Relaxed structures from a DFT study of gaseous GeH(GeH3); name: (germyl)hydridogermanium

They can include metastable forms and fragments. An ion may have rearranged or come apart. Learned potentials proposed many of the starting structures.

The neutral form of GeH(GeH3) (2 Ge and 4 H atoms, singlet), relaxed in ωB97X-D3(BJ):
6
pbc="F F F"
Ge 1.054 -0.42 -1.585
H -0.402 -0.602 -2.19
Ge 0.03 0.163 0.582
H 1.051 0.497 1.683
H -0.828 -1.014 1.084
H -0.905 1.376 0.426

The cation of GeH(GeH3) (2 Ge and 4 H atoms, charge +1, doublet), relaxed in ωB97X-D3(BJ):
6
pbc="F F F"
Ge 0.513 1.46 -0.727
H 1.905 1.888 -0.191
Ge -0.528 -0.642 0.138
H 0.548 -1.642 -0.271
H -0.576 -0.304 1.623
H -1.863 -0.76 -0.572

The anion of GeH(GeH3) (2 Ge and 4 H atoms, charge -1, doublet), relaxed in ωB97X-D3(BJ):
6
pbc="F F F"
Ge 0.723 1.815 -0.463
H 0.699 1.22 -1.957
Ge -0.166 -0.311 0.4
H 0.677 -1.612 0.158
H -0.351 -0.344 1.955
H -1.582 -0.768 -0.093
